Relaxed structures from a DFT study of SiBr adsorbed on Mo(110)

They can include metastable forms and reference structures, such as a clean host or a free molecule. Learned potentials proposed many of the starting structures, and made any amorphous part.

A slab (BrMo64Si), relaxed in rev-vdW-DF2 with the first 32 atoms held:
66
Lattice="10.9074 0 0 -3.6358 10.2836 0 0 0 25" pbc="T T F"
Mo 0 0 6
Mo 2.727 0 6
Mo 5.454 0 6
Mo 8.181 0 6
Mo -0.909 2.571 6
Mo 1.818 2.571 6
Mo 4.545 2.571 6
Mo 7.272 2.571 6
Mo -1.818 5.142 6
Mo 0.909 5.142 6
Mo 3.636 5.142 6
Mo 6.363 5.142 6
Mo -2.727 7.713 6
Mo 0 7.713 6
Mo 2.727 7.713 6
Mo 5.454 7.713 6
Mo 0.909 1.285 8.226
Mo 3.636 1.285 8.226
Mo 6.363 1.285 8.226
Mo 9.089 1.285 8.226
Mo 0 3.856 8.226
Mo 2.727 3.856 8.226
Mo 5.454 3.856 8.226
Mo 8.181 3.856 8.226
Mo -0.909 6.427 8.226
Mo 1.818 6.427 8.226
Mo 4.545 6.427 8.226
Mo 7.272 6.427 8.226
Mo -1.818 8.998 8.226
Mo 0.909 8.998 8.226
Mo 3.636 8.998 8.226
Mo 6.363 8.998 8.226
Mo 9.979 2.543 10.426
Mo 2.746 7.74 10.426
Mo 2.727 0 10.458
Mo 5.449 0.008 10.465
Mo 8.181 0 10.46
Mo 1.816 2.568 10.47
Mo 4.531 2.581 10.474
Mo 7.263 2.573 10.465
Mo 0.909 5.142 10.455
Mo 3.637 5.145 10.47
Mo 6.363 5.142 10.458
Mo 9.088 5.139 10.47
Mo -2.713 7.703 10.474
Mo 0.002 7.715 10.47
Mo 5.463 7.711 10.465
Mo -3.631 10.276 10.465
Mo 0.929 1.266 12.606
Mo 3.622 1.3 12.605
Mo 6.373 1.278 12.601
Mo 9.089 1.284 12.587
Mo -0.045 3.793 12.589
Mo 5.436 3.865 12.605
Mo 8.156 3.869 12.606
Mo 4.57 6.414 12.607
Mo 7.29 6.419 12.605
Mo 1.863 6.491 12.589
Mo -1.804 8.984 12.605
Mo 0.889 9.018 12.607
Mo 3.636 8.999 12.587
Mo 6.352 9.006 12.601
Mo 2.704 3.873 12.688
Mo -0.886 6.411 12.688
Si 0.908 5.143 14.404
Br 0.906 5.145 16.646
